Relaxed crystal structures

TlClO3 (R3m), relaxed in r2SCAN:
{"group": "R3m", "cell": {"a": 6.049, "c": 8.098}, "sites": [["Tl", "3a", 0, 0, 0], ["Cl", "3a", 0, 0, 0.4765], ["O", "9b", 0.1322, 0.8678, 0.4059]]}

Tl2HfCl6 (Fm-3m), relaxed in r2SCAN:
{"group": "Fm-3m", "cell": {"a": 10.044}, "sites": [["Tl", "8c", 0.25, 0.25, 0.25], ["Hf", "4a", 0, 0, 0], ["Cl", "24e", 0.2438, 0, 0]]}

TlGaCl4 (I41/a), relaxed in r2SCAN:
{"group": "I4_1/a", "origin": 2, "cell": {"a": 6.718, "c": 15.831}, "sites": [["Ga", "4a", 0, 0.25, 0.125], ["Tl", "4b", 0, 0.25, 0.625], ["Cl", "16f", 0.1294, 0.0126, 0.2024]]}

TlAlCl4 (I41/a), relaxed in r2SCAN:
{"group": "I4_1/a", "origin": 2, "cell": {"a": 6.681, "c": 15.875}, "sites": [["Al", "4a", 0, 0.25, 0.125], ["Tl", "4b", 0, 0.25, 0.625], ["Cl", "16f", 0.1237, 0.0136, 0.201]]}

GeOCl2 (Cmc21), relaxed in r2SCAN:
{"group": "Cmc2_1", "cell": {"a": 12.785, "b": 7.188, "c": 4.991}, "sites": [["Ge", "4a", 0, 0.866, 0], ["O", "4a", 0, 0.9162, 0.343], ["Cl", "8b", 0.1362, 0.7133, 0.9071]]}

TlSO3Cl (P-3m1), relaxed in r2SCAN:
{"group": "P-3m1", "cell": {"a": 6.022, "c": 9.826}, "sites": [["Tl", "2d", "1/3", "2/3", 0.1574], ["S", "2d", "1/3", "2/3", 0.8118], ["Cl", "2d", "1/3", "2/3", 0.5998], ["O", "6i", 0.1984, 0.8016, 0.8481]]}

TlGa2Cl7 (C2), relaxed in r2SCAN:
{"group": "C2", "cell": {"a": 11.58, "b": 6.025, "c": 9.921, "beta": 117.09}, "sites": [["Tl", "2b", 0, 0.05, 0.5], ["Ga", "4c", 0.1096, 0.6058, 0.2137], ["Cl", "2a", 0, -0.1776, 0], ["Cl", "4c", 0.2107, 0.8582, 0.3836], ["Cl", "4c", 0.2422, 0.3957, 0.1773], ["Cl", "4c", 0.9628, 0.4381, 0.2519]]}

AsOCl (P21), relaxed in r2SCAN:
{"group": "P2_1", "cell": {"a": 5.594, "b": 4.544, "c": 5.965, "beta": 110.29}, "sites": [["As", "2a", 0.0819, 0, 0.199], ["O", "2a", 0.0442, 0.3738, 0.1056], ["Cl", "2a", 0.7229, 0.9546, 0.2834]]}

AcOCl (P4/nmm), relaxed in PBEsol:
{"group": "P4/nmm", "origin": 2, "cell": {"a": 4.209, "c": 7.043}, "sites": [["Ac", "2c", 0.25, 0.25, 0.1795], ["Cl", "2c", 0.25, 0.25, 0.6315], ["O", "2a", 0.75, 0.25, 0]]}

TlBCl4 (I41/a), relaxed in r2SCAN:
{"group": "I4_1/a", "origin": 2, "cell": {"a": 6.285, "c": 16.116}, "sites": [["B", "4a", 0, 0.25, 0.125], ["Tl", "4b", 0, 0.25, 0.625], ["Cl", "16f", 0.0875, 0.0239, 0.1913]]}
